Relaxed point defects in BaBi2O4 (C2/c)

Each is one defect in a periodic cell, named by the atoms that it adds and removes. Nearby atoms may have rearranged, and its site needn't be the most stable one. Unless it was free, the lattice is the bulk crystal's, which may come from another functional.

One O vacancy (Ba8Bi16O31, charge +2), loosely relaxed in r2SCAN:
55
Lattice="-8.9958 -6.2342 0.261 8.9958 -6.2342 -0.261 1.1465 -6.2342 10.926" pbc="T T T"
Bi -1.485 -7.52 0.337
Bi -1.348 -3.185 0.557
O -2.92 -8.942 0.658
Ba -1.541 -11.32 0.87
O -0.488 -1.379 1.121
O 0.056 -8.956 1.159
O 2.626 -10.247 1.262
O 2.564 -5.913 1.421
O 0.554 -4.209 1.409
O -6.621 -7.154 1.794
Ba -5.083 -9.56 2.017
O 5.323 -5.529 2.142
Bi 4.311 -7.321 2.333
Bi -5.234 -5.532 2.411
Bi 0.791 -13.517 2.981
O -0.295 -11.764 3.126
Bi 1.307 -5.602 3.102
Ba 1.161 -9.592 3.527
O 2.686 -7.19 3.725
O 2.494 -12.09 3.848
O 4.572 -10.458 3.92
O 2.496 -4.091 4.036
O 5.539 -7.575 4.243
O -4.001 -8.816 4.601
Ba -2.408 -11.304 4.683
O -1.016 -8.816 4.838
Bi 6.426 -9.355 4.874
Bi -2.455 -7.432 5.09
Bi 3.602 -11.24 5.691
Bi -5.538 -9.429 5.933
O 2.133 -9.853 6.039
Ba 3.491 -7.448 6.205
O 5.114 -9.761 6.457
O -4.497 -11.032 6.7
O -1.297 -14.706 6.839
O -1.587 -11.569 7.16
O -2.545 -7.819 7.17
Ba -0.051 -9.2 7.445
O 1.198 -6.837 7.63
Bi -0.183 -13.207 7.756
Bi 0.58 -4.934 8.03
Bi -3.143 -11.464 8.623
O -4.254 -13.185 8.728
Bi 6.317 -13.209 8.829
O 7.72 -11.608 8.762
Ba 6.18 -9.146 8.813
O -1.474 -12.889 9.448
O 0.596 -14.598 9.501
O 1.02 -9.801 9.815
O 1.7 -17.361 9.863
O -1.432 -8.38 9.853
Ba 2.616 -7.499 10.01
O 4.041 -9.862 10.226
Bi 2.579 -11.261 10.533
Bi 2.569 -15.547 10.567

One O vacancy (Ba8Bi16O31, charge +1, atomic moments summing to 0.5 μB), loosely relaxed in r2SCAN:
55
Lattice="-8.9958 -6.2342 0.261 8.9958 -6.2342 -0.261 1.1465 -6.2342 10.926" pbc="T T T"
Bi -1.493 -7.526 0.368
Bi -1.364 -3.193 0.526
O -2.942 -8.94 0.679
Ba -1.565 -11.322 0.844
O -0.51 -1.387 1.112
O 0.037 -8.964 1.17
O 2.651 -10.252 1.25
O 2.566 -5.929 1.41
O 0.549 -4.22 1.403
O -6.637 -7.154 1.797
Ba -5.1 -9.551 2.073
O 5.317 -5.515 2.157
Bi 4.32 -7.319 2.331
Bi -5.231 -5.543 2.424
Bi 0.774 -13.519 2.978
O -0.303 -11.764 3.104
Bi 1.289 -5.632 3.09
Ba 1.168 -9.597 3.515
O 2.688 -7.215 3.711
O 2.481 -12.084 3.852
O 4.585 -10.468 3.926
O 2.462 -4.141 4.058
O 5.555 -7.571 4.237
O -4.009 -8.75 4.635
Ba -2.407 -11.256 4.687
O -0.988 -8.821 4.824
Bi 6.438 -9.352 4.889
Bi -2.408 -7.387 5.037
Bi 3.607 -11.246 5.695
O 2.139 -9.853 6.033
Bi -5.55 -9.457 5.988
Ba 3.496 -7.435 6.195
O 5.105 -9.741 6.461
O -4.422 -11.074 6.654
O -1.303 -14.69 6.853
O -2.504 -7.788 7.137
O -1.555 -11.557 7.158
Ba -0.054 -9.158 7.43
O 1.242 -6.821 7.638
Bi -0.178 -13.203 7.782
Bi 0.59 -4.911 8.021
Bi -3.15 -11.451 8.591
O -4.25 -13.188 8.731
Bi 6.26 -13.249 8.815
O 7.705 -11.643 8.754
Ba 6.194 -9.154 8.827
O 0.566 -14.611 9.527
O -1.472 -12.873 9.464
O 1.033 -9.791 9.802
O -1.462 -8.428 9.834
O 1.689 -17.367 9.888
Ba 2.619 -7.492 10.004
O 4.051 -9.853 10.252
Bi 2.589 -11.259 10.533
Bi 2.561 -15.546 10.555

One Ba vacancy (Ba7Bi16O32, charge -2), loosely relaxed in r2SCAN:
55
Lattice="-8.9958 -6.2342 0.261 8.9958 -6.2342 -0.261 1.1465 -6.2342 10.926" pbc="T T T"
Bi -1.417 -3.164 0.344
Bi -1.39 -7.467 0.373
O -2.855 -8.874 0.682
Ba -1.553 -11.308 1.019
O -0.506 -1.432 1.058
O 0.104 -8.965 1.179
O 2.674 -10.358 1.321
O 0.364 -4.275 1.329
O 2.477 -5.89 1.43
O -6.556 -7.281 1.853
O 5.293 -5.704 1.981
Ba -4.949 -9.693 2.115
Bi 4.311 -7.43 2.385
Bi -5.209 -5.637 2.507
Bi 0.802 -13.618 2.962
O -0.03 -11.796 2.969
Bi 1.294 -5.557 3.166
Ba 1.108 -9.618 3.559
O 2.645 -7.178 3.748
O 2.572 -12.236 3.968
O 4.614 -10.535 4.008
O 2.482 -4.057 4.038
O 5.488 -7.686 4.241
O -3.985 -8.751 4.372
O -0.82 -8.442 4.796
Bi 6.443 -9.371 4.956
Bi -2.467 -7.329 5.164
Bi 3.613 -11.258 5.771
O 2.158 -9.837 6.03
Bi -5.255 -9.242 5.956
Ba 3.569 -7.35 6.202
O 5.119 -9.753 6.539
O -1.337 -14.673 6.927
O -4.647 -11.013 6.874
O -3.355 -8.221 6.954
O -1.389 -6.439 7.042
O -1.617 -11.494 7.203
Ba -0.125 -9.126 7.272
Bi -0.243 -13.092 7.746
O 1.373 -6.944 7.771
Bi 0.373 -5.15 7.978
Bi 6.371 -13.096 8.464
Bi -3.238 -11.321 8.544
O -4.2 -13.147 8.771
Ba 6.211 -9.104 8.909
O 7.776 -11.51 9.142
O 0.786 -14.431 9.547
O -1.404 -12.877 9.517
O -1.493 -8.386 9.573
O 1.047 -9.772 9.685
O 1.657 -17.371 9.877
Ba 2.656 -7.457 10.036
O 4.04 -9.832 10.288
Bi 2.565 -15.615 10.543
Bi 2.578 -11.257 10.538

One Ba vacancy (Ba7Bi16O32, charge -1, atomic moments summing to 0.9 μB), loosely relaxed in r2SCAN:
55
Lattice="-8.9958 -6.2342 0.261 8.9958 -6.2342 -0.261 1.1465 -6.2342 10.926" pbc="T T T"
Bi -1.361 -7.467 0.315
Bi -1.445 -3.157 0.331
O -2.799 -8.896 0.655
Ba -1.478 -11.272 1.018
O -0.546 -1.402 1.077
O 0.145 -8.948 1.153
O 2.637 -10.401 1.286
O 0.421 -4.145 1.384
O 2.531 -5.808 1.464
O -6.57 -7.427 1.877
Ba -4.859 -9.699 2.122
O 5.405 -5.705 2.052
Bi 4.345 -7.398 2.4
Bi -5.31 -5.665 2.522
O 0.229 -11.883 2.96
Bi -8.218 -7.679 3.129
Bi 1.321 -5.488 3.179
Ba 1.145 -9.461 3.55
O 2.682 -7.114 3.764
O 2.298 -12.175 3.917
O 4.456 -10.577 4.003
O 2.456 -3.934 4.025
O 5.498 -7.76 4.251
O -4.049 -8.619 4.386
O -0.85 -8.437 4.795
Bi 6.407 -9.461 4.977
Bi -2.467 -7.28 5.193
Bi 3.508 -11.249 5.795
O 2.117 -9.779 6.034
Bi -5.259 -9.199 5.993
Ba 3.581 -7.347 6.214
O 5.065 -9.867 6.556
O -4.622 -11.003 6.83
O -1.399 -14.738 6.886
O -3.348 -8.197 6.973
O -1.385 -6.427 7.09
O -1.601 -11.521 7.163
Ba -0.149 -9.118 7.284
Bi -0.265 -13.148 7.676
O 1.379 -6.938 7.768
Bi 0.37 -5.151 8.002
Bi 6.369 -13.09 8.504
Bi -3.224 -11.323 8.503
O -4.187 -13.145 8.758
Ba 6.205 -9.131 8.908
O 7.798 -11.534 9.211
O 0.816 -14.458 9.505
O -1.39 -12.93 9.462
O -1.502 -8.397 9.605
O 1.046 -9.751 9.71
O 1.67 -17.383 9.889
Ba 2.678 -7.454 10.007
O 4.059 -9.816 10.289
Bi 2.585 -15.614 10.497
Bi 2.592 -11.217 10.587

One Bi vacancy (Ba8Bi15O32, charge -3), loosely relaxed in r2SCAN:
55
Lattice="-8.9958 -6.2342 0.261 8.9958 -6.2342 -0.261 1.1465 -6.2342 10.926" pbc="T T T"
Bi -1.223 -7.517 0.263
Bi -1.525 -3.19 0.366
O -2.747 -8.894 0.616
Ba -1.541 -11.298 0.941
O 0.193 -9.082 1.219
O 0.269 -4.38 1.331
O -0.722 -1.483 1.262
O 2.51 -5.845 1.419
O 2.695 -10.441 1.537
Ba -5.005 -9.56 1.937
O -6.765 -7.27 1.978
O 5.304 -5.51 2.263
Bi 4.284 -7.294 2.422
Bi -5.268 -5.761 2.676
Bi 0.637 -13.602 3.113
Bi 1.256 -5.491 3.111
O -0.306 -11.772 3.181
Ba 1.155 -9.63 3.634
O 2.662 -7.102 3.775
O 2.264 -3.778 3.766
O 2.434 -12.256 4.109
O 4.528 -10.581 4.053
O -4.065 -8.654 4.235
O 5.56 -7.631 4.251
Ba -2.42 -11.247 4.895
Bi 6.46 -9.41 4.908
O -1.078 -8.819 4.881
Bi -2.48 -7.346 5.13
Bi -5.446 -9.153 5.769
Bi 3.58 -11.192 5.886
O 2.22 -9.682 6.078
O -4.724 -10.98 6.171
Ba 3.624 -7.23 6.406
O 5.201 -9.804 6.523
O -1.298 -14.683 6.699
O -0.692 -11.551 6.741
O -3.513 -8.094 6.842
O -1.387 -6.483 7.008
Ba -0.062 -9.12 7.397
Bi 0.079 -13.276 7.538
O 1.346 -6.883 7.776
Bi 0.349 -5.111 8.002
Bi 6.333 -13.084 8.42
Ba 6.183 -8.887 8.835
O -4.474 -13.406 8.948
O 7.723 -11.526 9.12
O -1.03 -13.071 9.321
O 1.237 -14.45 9.62
O -1.53 -8.331 9.629
O 1.024 -9.732 9.768
O 1.576 -17.391 9.922
Ba 2.613 -7.45 10.086
O 3.996 -9.894 10.266
Bi 2.518 -11.277 10.505
Bi 2.696 -15.747 10.599

One Bi vacancy (Ba8Bi15O32, charge -2, atomic moments summing to 0.8 μB), loosely relaxed in r2SCAN:
55
Lattice="-8.9958 -6.2342 0.261 8.9958 -6.2342 -0.261 1.1465 -6.2342 10.926" pbc="T T T"
Bi -1.296 -7.501 0.27
Bi -1.494 -3.164 0.373
O -2.776 -8.933 0.607
Ba -1.536 -11.307 0.937
O 0.139 -9.051 1.207
O -0.603 -1.45 1.162
O 0.31 -4.351 1.317
O 2.533 -5.818 1.423
O 2.675 -10.408 1.508
Ba -5.004 -9.558 1.976
O -6.721 -7.248 1.957
O 5.321 -5.523 2.246
Bi 4.273 -7.288 2.405
Bi -5.256 -5.705 2.645
Bi 0.689 -13.571 3.112
Bi 1.258 -5.473 3.109
O -0.302 -11.769 3.17
Ba 1.133 -9.608 3.606
O 2.669 -7.078 3.787
O 2.266 -3.78 3.807
O 2.429 -12.237 4.069
O 4.503 -10.562 4.059
O 5.55 -7.638 4.246
O -4.06 -8.711 4.285
Ba -2.416 -11.249 4.876
Bi 6.425 -9.426 4.911
O -1.079 -8.824 4.874
Bi -2.492 -7.37 5.143
Bi -5.436 -9.214 5.818
Bi 3.539 -11.196 5.869
O 2.195 -9.67 6.053
O -4.722 -11.055 6.211
Ba 3.6 -7.286 6.299
O 5.132 -9.766 6.531
O -1.349 -14.739 6.736
O -0.743 -11.578 6.77
O -3.482 -8.131 6.878
O -1.344 -6.517 7.014
Ba -0.074 -9.152 7.387
Bi 0.025 -13.314 7.558
O 1.42 -6.919 7.796
Bi 0.382 -5.151 7.967
Bi 6.357 -13.111 8.416
Ba 6.262 -9.098 8.845
O -4.36 -13.212 9.099
O 7.742 -11.499 9.086
O -1.171 -13.174 9.308
O 1.21 -14.356 9.639
O -1.486 -8.32 9.641
O 1.031 -9.738 9.757
O 1.598 -17.364 9.896
O 4 -9.796 10.23
Ba 2.529 -7.443 10.158
Bi 2.553 -11.246 10.496
Bi 2.665 -15.684 10.596

One interstitial O atom (Ba8Bi16O33, charge -2), loosely relaxed in r2SCAN:
57
Lattice="-8.9958 -6.2342 0.261 8.9958 -6.2342 -0.261 1.1465 -6.2342 10.926" pbc="T T T"
Bi -1.467 -7.479 0.385
O -2.904 -8.927 0.616
Bi -1.468 -3.123 0.607
Ba -1.506 -11.321 0.854
O -0.418 -1.339 1.035
O 0.056 -8.978 1.183
O 2.556 -10.433 1.27
O 2.486 -5.787 1.34
O 0.299 -4.273 1.369
O -6.591 -7.288 1.863
Ba -5.062 -9.716 1.981
O 5.418 -5.667 2.107
O 6.499 -9.02 2.385
Bi 4.541 -7.541 2.377
Bi -5.265 -5.635 2.493
Bi 0.729 -13.606 2.961
Bi 1.349 -5.672 3.093
O -0.283 -11.812 3.174
Ba 1.17 -9.627 3.552
O 2.675 -7.291 3.676
O 2.477 -12.194 3.92
O 4.441 -10.429 3.965
O 2.489 -4.155 4.019
O -3.986 -8.98 4.352
O 5.45 -7.539 4.395
Bi 6.367 -9.42 4.607
Ba -2.413 -11.292 4.68
O -1.033 -8.873 4.9
Bi -2.487 -7.448 5.129
Bi 3.592 -11.193 5.812
Bi -5.342 -9.34 5.914
O 2.069 -9.84 6.065
Ba 3.478 -7.434 6.203
O 5.056 -9.74 6.465
O -4.448 -11.066 6.687
O -1.152 -14.654 6.921
O -3.527 -8.156 6.87
O -1.414 -6.517 6.936
O -1.562 -11.536 7.161
Ba -0.093 -9.097 7.475
O 1.353 -6.906 7.747
Bi -0.107 -13.126 7.796
Bi 0.335 -5.123 7.881
Bi 6.261 -13.044 8.367
Bi -3.148 -11.391 8.575
O -4.199 -13.155 8.719
Ba 6.212 -9.125 8.746
O 7.749 -11.504 9.034
O -1.415 -12.823 9.494
O -1.719 -8.337 9.535
O 0.731 -14.431 9.575
O 1.097 -9.652 9.724
O 1.652 -17.302 9.776
Ba 2.654 -7.442 10.02
O 4.028 -9.825 10.187
Bi 2.546 -15.576 10.54
Bi 2.471 -11.171 10.462

One interstitial O atom (Ba8Bi16O33, charge -1, atomic moments summing to 0.9 μB), loosely relaxed in r2SCAN:
57
Lattice="-8.9958 -6.2342 0.261 8.9958 -6.2342 -0.261 1.1465 -6.2342 10.926" pbc="T T T"
Bi -1.476 -7.472 0.32
O -2.917 -8.903 0.616
Bi -1.413 -3.024 0.585
Ba -1.5 -11.277 0.879
O -0.366 -1.278 1.038
O 0.06 -8.934 1.141
O 2.552 -10.363 1.25
O 2.479 -5.76 1.384
O 0.295 -4.25 1.393
O -6.548 -7.222 1.851
Ba -5.067 -9.654 2.012
O 5.384 -5.632 2.093
O 6.434 -9.059 2.162
Bi 4.451 -7.475 2.337
Bi -5.23 -5.542 2.45
Bi 0.798 -13.54 2.978
Bi 1.326 -5.624 3.142
O -0.267 -11.777 3.184
Ba 1.156 -9.577 3.53
O 2.669 -7.24 3.691
O 2.491 -12.13 3.882
O 4.431 -10.377 3.945
O 2.481 -4.115 4.044
O 5.487 -7.567 4.296
O -4.005 -8.96 4.412
Ba -2.42 -11.283 4.661
Bi 6.375 -9.413 4.706
O -1.042 -8.86 4.905
Bi -2.509 -7.468 5.224
Bi 3.581 -11.222 5.744
Bi -5.344 -9.369 5.976
O 2.088 -9.853 6.064
Ba 3.5 -7.455 6.188
O 5.11 -9.785 6.435
O -4.445 -11.123 6.667
O -1.283 -14.69 6.807
O -3.484 -8.261 6.977
O -1.548 -11.552 7.124
O -1.396 -6.622 7.053
Ba -0.072 -9.134 7.443
Bi -0.163 -13.201 7.705
O 1.378 -6.933 7.75
Bi 0.328 -5.17 7.921
Bi 6.307 -13.14 8.487
Bi -3.142 -11.426 8.545
O -4.199 -13.184 8.702
Ba 6.188 -9.165 8.775
O 7.732 -11.539 9.085
O -1.441 -12.886 9.409
O 0.682 -14.486 9.505
O -1.591 -8.393 9.7
O 1.644 -17.323 9.781
O 1.047 -9.67 9.769
Ba 2.689 -7.413 10.021
O 3.991 -9.833 10.202
Bi 2.529 -15.568 10.492
Bi 2.479 -11.203 10.533

One interstitial Ba atom (Ba9Bi16O32, charge +2), loosely relaxed in r2SCAN:
57
Lattice="-8.9958 -6.2342 0.261 8.9958 -6.2342 -0.261 1.1465 -6.2342 10.926" pbc="T T T"
Ba 4.309 -6.458 -0.115
Bi -1.417 -2.975 0.441
Bi -1.479 -7.487 0.486
O -2.925 -8.937 0.772
Ba -1.391 -11.215 0.902
O -0.435 -1.281 1.113
O 0.095 -8.938 1.243
O 2.716 -10.232 1.278
O 2.275 -5.96 1.32
O 0.216 -4.21 1.382
O -6.526 -7.165 1.844
Ba -5.177 -9.541 2.05
O 5.343 -5.988 2.101
Bi -5.175 -5.506 2.474
Bi 4.584 -7.88 2.862
Bi 0.851 -13.523 3.014
O -0.206 -11.773 3.172
Bi 1.351 -5.689 3.184
Ba 1.23 -9.611 3.566
O 2.806 -7.254 3.808
O 2.554 -12.116 3.895
O 4.5 -10.253 4
O 2.513 -4.147 3.981
O -3.915 -9.084 4.244
O 5.782 -7.666 4.584
Ba -2.343 -11.323 4.677
O -0.929 -8.934 4.775
Bi -2.389 -7.537 4.816
Bi 6.655 -9.504 5.216
Bi 3.601 -11.209 5.756
Bi -5.215 -9.374 5.875
O 2.148 -9.826 6.13
Ba 3.51 -7.425 6.364
O 5.194 -9.865 6.642
O -3.231 -8.275 6.647
O -1.268 -6.323 6.573
O -4.386 -11.11 6.667
O -1.203 -14.767 7.059
O -1.504 -11.582 7.174
Ba -0.109 -9.037 7.364
Bi 6.345 -12.92 7.834
O 1.351 -6.865 7.815
Bi -0.112 -13.157 7.877
Bi 0.441 -5.023 7.967
Bi -3.108 -11.356 8.573
O -4.173 -13.11 8.811
O 7.72 -11.464 8.982
Ba 6.206 -9.058 8.963
O -1.858 -8.103 9.484
O 0.658 -14.485 9.65
O -1.383 -12.79 9.556
O 1.022 -9.521 9.754
O 1.699 -17.285 9.885
Ba 2.684 -7.328 10.043
O 4.087 -10.236 10.23
Bi 2.268 -11.223 10.513
Bi 2.546 -15.505 10.571

One interstitial Ba atom (Ba9Bi16O32, charge +3, atomic moments summing to 0.9 μB), loosely relaxed in r2SCAN:
57
Lattice="-8.9958 -6.2342 0.261 8.9958 -6.2342 -0.261 1.1465 -6.2342 10.926" pbc="T T T"
Bi -1.512 -7.496 0.489
O -2.941 -8.966 0.756
Bi -1.198 -3.147 0.752
Ba -1.407 -11.231 1.006
O 2.319 -6.122 1.153
O -0.371 -1.328 1.231
O 0.057 -8.918 1.34
O 2.723 -10.196 1.418
O 0.494 -4.232 1.42
O -6.498 -7.177 1.935
Ba -5.197 -9.646 2.009
O 5.394 -6.153 2.053
Bi -5.178 -5.504 2.569
Bi 4.663 -8.012 2.862
Bi 0.891 -13.511 3.131
Bi 1.437 -5.826 3.056
O -0.23 -11.794 3.253
Ba 1.153 -9.602 3.677
O 2.844 -7.382 3.694
O 2.506 -12.063 3.971
O 2.613 -4.354 3.954
O 4.607 -10.407 4.178
O -3.877 -9.157 4.181
Bi -2.373 -7.519 4.539
Ba -2.397 -11.403 4.739
O 5.687 -7.784 4.72
O -1.06 -9.014 4.974
Bi 6.711 -9.629 5.196
Bi -5.274 -9.258 5.75
Bi 3.484 -11.209 5.86
O 2.258 -9.568 6.168
O -3.781 -7.459 6.185
O -1.271 -6.21 6.218
Ba 3.37 -7.094 6.285
O -4.327 -10.839 6.753
O 5.51 -10.43 6.761
O -1.224 -14.827 7.079
O -1.498 -11.573 7.221
Ba -0.105 -8.958 7.444
Bi 6.338 -12.574 7.451
Bi -0.147 -13.195 7.888
Bi 9.539 -11.085 7.889
O 1.293 -6.75 7.922
Bi -3.096 -11.305 8.619
O -4.226 -13.048 8.741
O 7.704 -11.469 8.943
O -2.336 -8.075 8.9
Ba 6.159 -8.996 8.951
O -1.407 -12.842 9.571
O 0.695 -14.488 9.697
O 0.984 -9.546 9.88
O 1.708 -17.266 10.038
O 4.131 -10.3 10.14
Ba 2.694 -7.33 10.097
Bi 2.349 -11.301 10.426
Bi 2.572 -15.458 10.72
Ba 5.587 -12.851 10.658

One interstitial Bi atom (Ba8Bi17O32, charge +5), loosely relaxed in r2SCAN:
57
Lattice="-8.9958 -6.2342 0.261 8.9958 -6.2342 -0.261 1.1465 -6.2342 10.926" pbc="T T T"
Bi -1.332 -3.357 0.394
O -3.338 -8.107 0.63
Bi -1.29 -7.426 0.625
Ba -1.456 -11.746 0.908
O -0.144 -9.292 1.122
O -0.306 -1.635 1.084
O 0.302 -4.663 1.262
O -6.35 -6.55 1.559
O 2.44 -6.195 1.572
Ba -5.066 -9.775 2.014
O 3.485 -9.265 1.993
O 5.278 -5.923 2.009
Bi 3.977 -7.361 2.645
Bi 1.222 -13.428 2.836
Bi -4.847 -5.089 2.784
O -0.14 -11.934 3.176
Bi 1.107 -5.622 3.192
Ba 1.08 -9.617 3.59
O 2.313 -4.053 3.815
O 2.706 -11.893 3.931
O 2.492 -7.163 4.065
O 5.379 -7.761 4.237
O -4.067 -9.087 4.35
O 5.158 -10.888 4.358
Ba -2.355 -11.464 4.656
O -1.093 -9.037 4.848
Bi 6.567 -9.317 5.131
Bi -2.538 -7.651 5.188
Bi -5.57 -9.417 5.748
Bi 3.702 -11.268 5.962
O 2.319 -9.783 5.99
O -4.577 -11.105 6.51
Ba 3.688 -7.439 6.464
O 5.19 -9.754 6.659
O -3.496 -8.575 7.027
O -1.472 -6.749 7.016
O -1.571 -14.321 7.136
O -1.637 -11.264 7.208
Ba 0.117 -9.138 7.292
O 1.411 -6.953 7.712
Bi 0.234 -5.299 7.845
Bi -0.332 -12.887 7.942
Bi -3.277 -10.43 8.169
Bi 6.305 -13.308 8.477
Ba 6.31 -9.467 8.928
O 7.758 -11.826 9.137
O -4.044 -13.331 9.151
O -1.739 -8.826 9.395
O 0.527 -14.429 9.644
O 1.495 -17.404 9.709
O 1.108 -9.933 9.692
O -1.145 -12.37 9.886
Ba 2.551 -7.581 9.997
Bi 2.221 -15.592 10.324
O 4.029 -9.962 10.309
Bi 2.59 -11.405 10.413
Bi -3.15 -12.52 10.771

One interstitial Bi atom (Ba8Bi17O32, charge +3), loosely relaxed in r2SCAN:
57
Lattice="-8.9958 -6.2342 0.261 8.9958 -6.2342 -0.261 1.1465 -6.2342 10.926" pbc="T T T"
Bi -1.374 -3.412 0.373
O -3.28 -8.041 0.534
Bi -1.173 -7.44 0.564
Ba -1.442 -11.669 0.982
O -0.119 -9.259 1.206
O 0.194 -4.699 1.214
O -0.462 -1.665 1.191
O 2.621 -10.41 1.437
O 2.506 -5.989 1.401
Ba -5.058 -9.68 1.992
O -6.585 -7.26 1.964
O 5.337 -5.626 2.14
Bi 4.302 -7.406 2.406
Bi -5.24 -5.664 2.772
Bi 0.787 -13.722 3.086
Bi 1.291 -5.695 3.117
O -0.228 -11.933 3.249
Ba 1.162 -9.679 3.645
O 2.723 -7.169 3.836
O 2.335 -4.005 3.829
O 4.66 -10.523 4.147
O 2.5 -12.215 4.16
O -4.05 -8.895 4.332
O 5.57 -7.627 4.269
Ba -2.391 -11.334 4.674
O -1.041 -8.899 4.841
Bi 6.471 -9.353 5.015
Bi -2.486 -7.514 5.184
Bi -5.581 -9.271 5.693
Bi 3.661 -11.228 5.932
O 2.259 -9.762 6.083
Ba 3.712 -7.374 6.362
O -4.61 -10.969 6.499
O 5.178 -9.719 6.621
O -3.425 -8.45 7.002
O -1.385 -6.61 6.995
O -1.458 -14.386 7.061
O -1.64 -11.222 7.232
Ba 0.107 -9.061 7.346
O 1.516 -6.922 7.798
Bi -0.268 -12.934 7.928
Bi 0.463 -5.195 8.025
Bi -3.274 -10.324 8.15
Bi 6.356 -13.168 8.416
Ba 6.348 -9.434 8.866
O -3.97 -13.273 9.11
O 7.879 -11.779 9.176
O -1.797 -8.727 9.359
O 0.475 -14.409 9.593
O 1.128 -9.81 9.718
O 1.708 -17.466 9.908
O -1.085 -12.188 9.852
Ba 2.626 -7.605 10.132
O 4.067 -9.952 10.239
Bi 2.623 -11.402 10.419
Bi 2.591 -15.779 10.724
Bi -3.007 -12.428 10.686

One interstitial Bi atom (Ba8Bi17O32, charge +2, atomic moments summing to 0.8 μB), loosely relaxed in r2SCAN:
57
Lattice="-8.9958 -6.2342 0.261 8.9958 -6.2342 -0.261 1.1465 -6.2342 10.926" pbc="T T T"
Bi -1.375 -3.399 0.423
O -3.191 -8.183 0.549
Bi -1.196 -7.498 0.529
Ba -1.477 -11.615 0.982
O -0.061 -9.306 1.192
O -0.543 -1.622 1.212
O 0.279 -4.526 1.292
O 2.656 -10.472 1.402
O 2.487 -5.997 1.428
Ba -5.059 -9.657 1.976
O -6.659 -7.301 2.005
O 5.322 -5.606 2.185
Bi 4.297 -7.389 2.43
Bi -5.254 -5.744 2.756
Bi 0.732 -13.713 3.134
Bi 1.293 -5.659 3.153
O -0.257 -11.906 3.254
Ba 1.186 -9.682 3.615
O 2.343 -3.973 3.843
O 2.727 -7.145 3.865
O 4.661 -10.556 4.145
O 2.463 -12.242 4.169
O -4.016 -8.883 4.282
O 5.572 -7.642 4.277
Ba -2.399 -11.325 4.735
O -1.01 -8.922 4.835
Bi 6.459 -9.38 5.019
Bi -2.436 -7.484 5.089
Bi -5.521 -9.241 5.693
Bi 3.645 -11.241 5.924
O 2.254 -9.761 6.07
Ba 3.734 -7.364 6.395
O -4.607 -10.959 6.486
O 5.175 -9.746 6.626
O -3.398 -8.318 6.881
O -1.326 -6.539 6.92
O -1.492 -14.368 7.049
O -1.655 -11.203 7.324
Ba 0.102 -9.057 7.333
O 1.526 -6.94 7.804
Bi -0.262 -12.959 7.947
Bi 0.499 -5.19 8.015
Bi -3.273 -10.237 8.229
Bi 6.356 -13.093 8.299
Ba 6.357 -9.416 8.887
O -4.05 -13.381 9.143
O 7.907 -11.776 9.148
O -1.843 -8.667 9.302
O 0.493 -14.51 9.553
O 1.082 -9.818 9.736
O 1.734 -17.507 9.906
O -1.042 -12.323 9.88
O 4.052 -10.007 10.226
Ba 2.609 -7.634 10.16
Bi 2.583 -11.411 10.474
Bi -3.069 -12.331 10.605
Bi 2.613 -15.808 10.696

O in place of one Ba atom (Ba7Bi16O33, charge -2), loosely relaxed in r2SCAN:
56
Lattice="-8.9958 -6.2342 0.261 8.9958 -6.2342 -0.261 1.1465 -6.2342 10.926" pbc="T T T"
Bi -1.421 -7.523 0.331
Bi -1.462 -3.14 0.412
O -2.917 -8.895 0.656
O 2.828 -10.374 0.839
Ba -1.385 -11.23 0.977
O -0.517 -1.394 1.022
O 0.126 -8.951 1.051
O 0.34 -4.302 1.344
O 2.507 -5.846 1.395
O -6.626 -7.177 1.684
Ba -5.103 -9.588 2.034
O 5.364 -5.517 2.087
Bi -5.243 -5.569 2.295
Bi 4.279 -7.254 2.35
Bi 0.84 -13.584 2.962
Bi 1.272 -5.567 3.132
O -0.335 -11.955 3.239
O 2.58 -12.222 3.77
O 4.707 -10.489 3.803
O 2.909 -6.782 3.848
O 2.245 -3.91 3.969
O 5.595 -7.595 4.192
O -4.127 -8.944 4.447
Ba -2.363 -11.223 4.66
Bi 6.516 -9.353 4.802
O -1.267 -8.848 5.05
Bi -2.648 -7.408 5.249
Bi 3.658 -11.225 5.534
O 2.153 -9.732 5.755
Bi -5.454 -9.346 6.002
Ba 3.553 -7.46 6.227
O 5.211 -9.801 6.36
O -4.481 -11.065 6.705
O -1.347 -14.628 6.838
O -3.77 -8.032 7.002
O -1.504 -6.556 7.073
O -1.605 -11.511 7.16
O 2.511 -9.899 7.265
Ba -0.016 -9.115 7.308
O 1.334 -6.859 7.657
Bi -0.204 -13.145 7.757
Bi 0.286 -5.116 7.953
Bi 6.302 -13.139 8.539
Bi -3.18 -11.393 8.592
O -4.203 -13.177 8.756
Ba 6.179 -9.156 8.822
O 7.736 -11.554 9.167
O 0.55 -14.54 9.424
O -1.456 -12.805 9.466
O -1.552 -8.474 9.558
O 1.642 -17.355 9.754
O 0.97 -9.783 9.755
Ba 2.587 -7.489 9.92
O 3.993 -9.84 10.239
Bi 2.581 -15.595 10.425
Bi 2.515 -11.242 10.498
